Relaxed crystal structures

LiAlH4 (P21/c), relaxed in r2SCAN0:
{"group": "P2_1/c", "cell": {"a": 5.117, "b": 4.232, "c": 5.024, "beta": 112.83}, "sites": [["Li", "2a", 0, 0, 0], ["Al", "2d", 0.5, 0, 0.5], ["H", "4e", 0.1849, 0.1743, 0.3754], ["H", "4e", 0.3705, 0.7228, 0.6808]]}

NaGaH4 (I41/a), relaxed in r2SCAN:
{"group": "I4_1/a", "origin": 2, "cell": {"a": 4.879, "c": 11.797}, "sites": [["Na", "4a", 0, 0.25, 0.125], ["Ga", "4b", 0, 0.25, 0.625], ["H", "16f", 0.2441, 0.3678, 0.5501]]}

LiAlH4 (P21212), relaxed in r2SCAN:
{"group": "P2_12_12", "cell": {"a": 4.416, "b": 4.172, "c": 5.407}, "sites": [["Li", "2b", 0, 0.5, 0.457], ["Al", "2a", 0, 0, 0.885], ["H", "4c", 0.1834, 0.233, 0.1118], ["H", "4c", 0.177, 0.2149, 0.6661]]}

LiAlH4 (P2/c), relaxed in r2SCAN:
{"group": "P2/c", "cell": {"a": 4.329, "b": 5.149, "c": 4.529, "beta": 93.26}, "sites": [["Li", "2f", 0.5, 0.6518, 0.25], ["Al", "2e", 0, 0.1585, 0.25], ["H", "4g", 0.2099, 0.1059, 0.9306], ["H", "4g", 0.253, 0.3663, 0.4029]]}

LiAlH4 (Pnc2), relaxed in r2SCAN:
{"group": "Pnc2", "cell": {"a": 4.731, "b": 4.187, "c": 5.069}, "sites": [["Li", "2b", 0.5, 0, 0.83], ["Al", "2a", 0, 0, 0.1391], ["H", "4c", 0.1425, 0.2541, 0.3781], ["H", "4c", 0.302, 0.7992, 0.1136]]}
